Relaxed structures: C2/c Lu2SiO5(11-1) on R-3m CaGa2As2(10-14)

1 cell of Lu2SiO5(11-1) on 2 of CaGa2As2(10-14), with [1-10] along [1-210]; the film is strained by +2.9% and +1.0% in the plane and −1.9% along its normal. The learned potential PET-MAD placed the film on the substrate, for up to three pairs of terminations. DFT then relaxed up to 6 Å on each side of the interface, with the rest of the substrate held and the rest of the film rigid, and the same atoms of each slab alone.

The interface (32 As, 16 Ca, 32 Ga, 32 Lu, 80 O and 16 Si atoms), relaxed in r2SCAN+rVV10:
208
Lattice="7.9522 0 0 0 9.4823 0 0 0 57.6" pbc="T T F"
Ga 1.987 3.596 6.633
Ga 5.963 3.596 6.633
As 3.975 5.048 6.616
As 7.951 5.048 6.616
As 3.974 9.4 6.734
As 7.95 9.4 6.734
Ca 1.985 7.285 6.774
Ca 5.961 7.285 6.774
Ga 1.987 1.243 7.3
Ga 5.963 1.243 7.3
Ga 0.003 5.274 9.191
Ga 3.979 5.274 9.191
As 1.99 6.713 9.687
As 5.966 6.713 9.687
Ca 0 8.961 9.726
Ca 3.976 8.961 9.726
As 1.99 1.693 9.837
As 5.966 1.693 9.837
Ga 0.001 3.135 10.348
Ga 3.977 3.135 10.348
Ga 1.988 6.947 12.179
Ga 5.964 6.947 12.179
As 0 8.395 12.69
As 3.976 8.395 12.69
Ca 1.988 1.146 12.766
Ca 5.964 1.146 12.766
As 0 3.379 12.842
As 3.976 3.379 12.842
Ga 1.988 4.827 13.353
Ga 5.964 4.827 13.353
Ga 0 8.614 15.192
Ga 3.976 8.614 15.192
As 1.988 0.58 15.703
As 5.964 0.58 15.703
Ca 0 2.813 15.779
Ca 3.976 2.813 15.779
As 1.988 5.047 15.855
As 5.964 5.047 15.855
Ga 0 6.494 16.366
Ga 3.976 6.494 16.366
Ga 1.988 0.799 18.205
Ga 5.964 0.799 18.205
As 0 2.247 18.716
As 3.976 2.247 18.716
Ca 1.988 4.481 18.792
Ca 5.964 4.481 18.792
As 0 6.714 18.868
As 3.976 6.714 18.868
Ga 1.988 8.162 19.378
Ga 5.964 8.162 19.378
Ga 0 2.467 21.218
Ga 3.976 2.467 21.218
As 1.988 3.914 21.729
As 5.964 3.914 21.729
Ca 0 6.148 21.805
Ca 3.976 6.148 21.805
As 1.988 8.381 21.881
As 5.964 8.381 21.881
Ga 0 0.346 22.391
Ga 3.976 0.346 22.391
Ga 2.016 4.136 24.206
Ga 5.969 4.103 24.244
As 0.011 5.594 24.61
As 0.039 0.508 24.9
As 4.027 0.572 24.902
As 3.989 5.526 24.906
Ca 2.003 7.819 24.904
Ca 5.999 7.828 24.879
Ga 1.998 1.975 25.251
Ga 6.075 1.974 25.42
Ga 7.923 5.936 26.995
Ga 4.009 5.997 27.452
As 2.06 2.325 27.69
Ca 4.021 0.077 27.894
As 1.896 7.302 27.893
As 6.035 7.35 27.857
As 6.119 2.278 27.993
Ga 4.102 3.596 28.036
Ga 0.149 3.818 28.118
Ca 0.201 0.308 28.906
O 3.298 0.084 30.035
O 0.504 4.375 29.999
Lu 7.902 6.559 30.023
Lu 2.67 4.758 30.576
O 7.24 8.549 30.611
O 1.096 1.542 30.724
O 3.496 2.797 30.779
Si 2.713 1.384 30.853
O 1.776 6.717 31.196
O 4.426 5.869 31.44
Lu 3.516 7.975 31.519
Lu 7.817 3.049 31.621
O 7.133 5.956 31.939
O 6.625 1.254 32.125
Si 6.867 9.113 32.084
O 3.029 0.804 32.378
O 1.586 4.238 32.386
Si 5.671 5.385 32.401
O 5.885 3.763 32.511
O 5.395 8.556 32.657
O 0.148 8.691 33.068
Lu 4.834 1.81 33.265
Lu 0.91 6.584 33.26
O 2.738 7.746 33.528
Si 1.939 3.721 33.899
O 5.443 5.932 33.915
Lu 1.821 0.233 34.065
O 1.005 2.374 34.059
O 3.502 3.412 34.114
Lu 4.586 7.806 34.645
O 1.332 4.954 34.756
O 3.809 0.434 34.889
O 5.846 2.254 35.109
O 0.332 7.258 35.298
Lu 5.061 4.36 35.361
O 0.593 0.325 35.897
Lu 7.799 2.441 35.982
O 3.97 6.159 36.027
O 6.078 8.727 35.951
Si 7.66 8.475 36.168
O 6.879 4.42 36.511
Lu 4.758 0.921 36.712
Lu 0.704 5.619 36.767
O 1.532 3.483 37.013
O 4.299 3.396 37.22
O 3.761 8.375 37.419
Si 3.896 6.758 37.537
O 6.654 1.775 37.705
O 0.066 7.979 37.691
Si 2.827 2.998 37.856
O 2.965 1.382 37.975
O 2.422 6.366 38.173
O 5.19 6.27 38.38
Lu 6.017 4.134 38.627
Lu 1.965 8.835 38.681
O 7.798 5.336 38.883
Si 7.015 1.282 39.229
O 0.646 1.035 39.439
O 2.755 3.599 39.365
Lu 6.874 7.315 39.414
O 6.133 9.432 39.505
Lu 1.664 5.4 40.029
O 6.391 2.5 40.098
O 0.888 7.537 40.264
O 2.97 9.296 40.489
Lu 2.198 1.954 40.72
O 5.421 4.852 40.657
Lu 4.936 0.035 41.342
O 3.215 6.321 41.31
O 5.682 7.401 41.256
O 1.107 3.753 41.386
Si 4.797 6.069 41.527
O 4.016 2.013 41.87
Lu 5.793 3.213 42.126
Lu 1.895 7.997 42.071
O 6.622 1.077 42.373
O 1.436 0.99 42.579
O 0.898 5.968 42.778
Si 1.033 4.352 42.896
O 5.155 5.573 43.05
O 3.791 8.851 43.064
Si 7.916 0.592 43.215
O 0.102 8.458 43.334
O 7.511 3.96 43.532
O 2.327 3.864 43.739
Lu 3.154 1.728 43.986
Lu 7.054 6.429 44.04
O 4.935 2.93 44.242
Si 4.152 8.359 44.588
O 7.845 1.193 44.724
Lu 4.011 4.909 44.773
O 5.736 8.111 44.798
O 3.27 7.026 44.864
Lu 6.753 2.994 45.388
O 3.528 0.094 45.457
O 5.977 5.131 45.623
O 0.106 6.912 45.854
O 2.498 2.404 45.998
Lu 7.247 9.007 46.119
O 0.35 3.942 46.681
O 2.838 4.982 46.654
Lu 2.061 7.077 46.798
O 6.373 1.417 46.884
Si 1.918 3.653 46.854
O 1.117 9.082 47.273
Lu 2.909 0.76 47.471
Lu 6.924 5.592 47.545
O 3.709 8.164 47.88
O 6.433 8.124 47.995
O 5.952 3.613 48.285
Si 6.132 1.997 48.381
O 2.293 3.14 48.367
O 0.781 6.512 48.465
O 4.618 1.495 48.798
O 5.163 6.083 48.782
Si 5.008 7.713 48.791
Lu 0.233 8.779 49.318
O 7.298 1.492 49.424
Lu 4.01 4.234 49.391
O 1.995 0.587 49.674
Lu 1.172 2.735 50.099
O 2.707 5.665 50.064
Si 1.14 6.022 50.05
O 5.008 8.482 50.206
O 0.29 4.644 50.252
Lu 3.82 0.744 50.581
O 0.695 7.379 50.806
O 3.221 2.787 50.907

The strained slab of C2/c Lu2SiO5(11-1) alone (32 Lu, 80 O and 16 Si atoms), relaxed in r2SCAN+rVV10:
128
Lattice="7.9522 0 0 0 9.4823 0 0 0 34.56" pbc="T T F"
O 0.759 4.676 6.842
O 3.304 0.089 6.923
Lu 0.162 6.706 7.123
O 3.66 2.841 7.465
O 6.975 8.447 7.503
O 1.262 1.792 7.643
Lu 2.791 4.741 7.605
Si 2.833 1.448 7.672
O 1.981 6.869 8.027
Lu 7.93 3.207 8.329
O 4.622 5.975 8.267
Lu 3.72 8.169 8.409
O 6.762 1.367 8.928
O 7.319 5.99 8.904
Si 6.936 9.216 8.922
O 3.187 0.954 9.252
O 1.69 4.315 9.319
Si 5.801 5.466 9.301
O 5.987 3.847 9.375
O 5.496 8.787 9.688
O 0.284 8.777 9.838
Lu 5.003 1.861 10.155
Lu 1.077 6.707 10.219
O 2.856 7.865 10.417
Si 2.073 3.804 10.834
O 5.531 6.034 10.796
Lu 1.933 0.373 10.913
O 1.163 2.468 11.043
O 3.646 3.513 10.989
Lu 4.677 7.921 11.568
O 1.494 5.066 11.677
O 3.889 0.535 11.814
O 5.965 2.343 12.017
O 0.445 7.351 12.203
Lu 5.174 4.453 12.267
O 0.707 0.418 12.803
Lu 7.913 2.534 12.888
O 4.083 6.252 12.933
O 6.191 8.82 12.857
Si 7.773 8.568 13.073
O 6.992 4.512 13.416
Lu 4.871 1.014 13.618
Lu 0.817 5.712 13.672
O 1.646 3.576 13.919
O 4.413 3.489 14.125
O 3.874 8.467 14.324
Si 4.009 6.851 14.442
O 6.767 1.867 14.611
O 0.179 8.072 14.596
Si 2.941 3.091 14.762
O 3.079 1.475 14.881
O 2.536 6.458 15.078
O 5.303 6.363 15.285
Lu 6.131 4.227 15.533
Lu 2.079 8.928 15.586
O 7.911 5.429 15.788
Si 7.129 1.375 16.134
O 0.76 1.128 16.345
O 2.869 3.692 16.27
Lu 6.987 7.407 16.319
O 6.247 0.042 16.411
Lu 1.778 5.493 16.934
O 6.505 2.593 17.004
O 1.002 7.63 17.17
O 3.083 9.389 17.395
Lu 2.311 2.046 17.626
O 5.535 4.944 17.563
Lu 5.05 0.128 18.247
O 3.328 6.414 18.216
O 5.796 7.494 18.162
O 1.22 3.846 18.292
Si 4.91 6.162 18.433
O 4.129 2.106 18.775
Lu 5.907 3.306 19.032
Lu 2.008 8.09 18.977
O 6.735 1.17 19.278
O 1.55 1.083 19.484
O 1.011 6.061 19.684
Si 1.146 4.445 19.801
O 5.269 5.666 19.955
O 3.904 8.944 19.97
Si 0.078 0.685 20.121
O 0.216 8.551 20.24
O 7.625 4.052 20.437
O 2.44 3.957 20.645
Lu 3.268 1.821 20.892
Lu 7.168 6.522 20.946
O 5.048 3.023 21.147
Si 4.266 8.451 21.493
O 0.006 1.286 21.629
Lu 4.124 5.001 21.679
O 5.849 8.204 21.704
O 3.384 7.118 21.77
Lu 6.867 3.087 22.293
O 3.642 0.186 22.363
O 6.091 5.223 22.529
O 0.22 7.005 22.76
O 2.611 2.497 22.903
Lu 7.36 9.1 23.025
O 0.464 4.034 23.587
O 2.952 5.074 23.559
Lu 2.174 7.17 23.704
O 6.487 1.509 23.789
Si 2.032 3.746 23.76
O 1.23 9.175 24.178
Lu 3.022 0.852 24.377
Lu 7.037 5.685 24.45
O 3.823 8.257 24.785
O 6.546 8.217 24.9
O 6.066 3.705 25.191
Si 6.246 2.09 25.287
O 2.407 3.232 25.272
O 0.894 6.605 25.37
O 4.731 1.588 25.704
O 5.277 6.176 25.688
Si 5.121 7.805 25.697
Lu 0.347 8.872 26.224
O 7.412 1.585 26.33
Lu 4.123 4.327 26.296
O 2.108 0.68 26.579
Lu 1.286 2.828 27.005
O 2.82 5.757 26.97
Si 1.254 6.115 26.956
O 5.121 8.575 27.112
O 0.404 4.737 27.158
Lu 3.934 0.837 27.486
O 0.809 7.472 27.712
O 3.334 2.88 27.813
